Relaxed crystal structures

MgNi2Sb (P63/mmc), relaxed in r2SCAN:
{"group": "P6_3/mmc", "cell": {"a": 4.19, "c": 8.071}, "sites": [["Ni", "4f", "1/3", "2/3", 0.5836], ["Mg", "2c", "1/3", "2/3", 0.25], ["Sb", "2a", 0, 0, 0]]}
